Relaxed structures: In0.0625Ga0.9375Sb/InAs0.75Sb0.25 on InAs(001)

Each layer is strained to the substrate's lattice, and an alloy is one quasirandom cell.

A superlattice of the two layers (As18Ga22In26Sb30), relaxed in r2SCAN:
96
Lattice="8.6069 0 0 0 8.6069 0 0 0 37.4871" pbc="T T T"
In 0.024 0 0.737
Ga 8.604 4.297 0.715
Ga 4.309 4.197 0.816
Ga 4.283 0.104 0.854
Sb 2.13 4.281 2.311
Sb 6.48 4.28 2.316
Sb 2.21 0.023 2.436
Sb 6.4 0.019 2.395
Ga 2.137 2.183 3.92
Ga 6.473 2.169 3.903
Ga 2.169 6.425 3.872
Ga 6.442 6.435 3.862
Sb 4.309 2.167 5.418
Sb 4.307 6.441 5.415
Sb -0.001 6.452 5.394
Sb 8.605 2.156 5.451
Ga 4.304 0 6.942
Ga 4.306 4.304 6.94
Ga 8.606 4.317 6.956
Ga 0.001 8.595 6.956
Sb 2.17 4.308 8.466
Sb 6.438 4.308 8.466
Sb 2.156 8.603 8.492
Sb 6.452 8.603 8.492
Ga 2.172 2.169 10.009
Ga 6.435 2.172 10.006
Ga 2.174 6.439 10.014
Ga 6.433 6.436 10.011
Sb 8.605 2.24 11.498
Sb 8.605 6.368 11.497
Sb 4.306 2.155 11.578
Sb 4.306 6.452 11.577
In 8.59 0 13.12
Ga 0.002 4.305 13.126
Ga 4.302 4.307 13.124
Ga 4.314 8.604 13.112
Sb 2.157 4.31 14.673
Sb 6.45 4.308 14.666
Sb 2.243 8.602 14.708
Sb 6.358 8.602 14.755
Ga 2.19 2.147 16.206
Ga 6.421 2.176 16.235
Ga 2.172 6.462 16.23
Ga 6.431 6.431 16.255
Sb 0.013 2.125 17.679
Sb 0.009 6.483 17.738
Sb 4.293 2.157 17.786
Sb 4.291 6.454 17.792
In 0.081 4.273 19.413
In 8.591 0.035 19.517
In 4.214 4.304 19.528
In 4.321 0.003 19.567
As 2.131 0.025 21.045
As 6.48 0.035 21.11
As 2.107 4.274 21.068
Sb 6.491 4.284 21.103
In 2.071 6.461 22.531
In 2.141 2.14 22.632
In 6.569 6.55 22.693
In 6.461 2.075 22.788
As 0.055 2.136 24.245
As 4.246 2.135 24.234
As 0.075 6.47 24.238
Sb 4.261 6.464 24.224
In 4.21 4.212 25.848
In 0.088 4.303 25.766
In 0.101 8.606 25.781
In 4.196 0.083 25.864
As 2.124 0.012 27.438
Sb 6.474 0.011 27.441
As 2.128 4.29 27.443
Sb 6.474 4.29 27.451
In 2.134 2.135 28.978
In 2.145 6.471 28.962
In 6.469 2.145 29.193
In 6.456 6.459 29.173
As 0.066 2.128 30.604
As 4.237 2.117 30.587
As 0.062 6.48 30.607
As 4.236 6.491 30.588
In 4.183 4.304 32.046
In 0.11 4.291 32.077
In 0.033 0.015 32.174
In 4.271 0 32.186
Sb 6.437 4.286 33.645
As 6.467 0.027 33.69
As 2.16 4.278 33.699
As 2.141 0.016 33.751
In 2.103 6.429 35.204
In 6.432 2.09 35.338
In 2.171 2.168 35.289
In 6.524 6.529 35.253
As 0.011 2.241 36.806
As 0.021 6.362 36.807
As 4.29 2.133 36.907
Sb 4.298 6.472 36.915
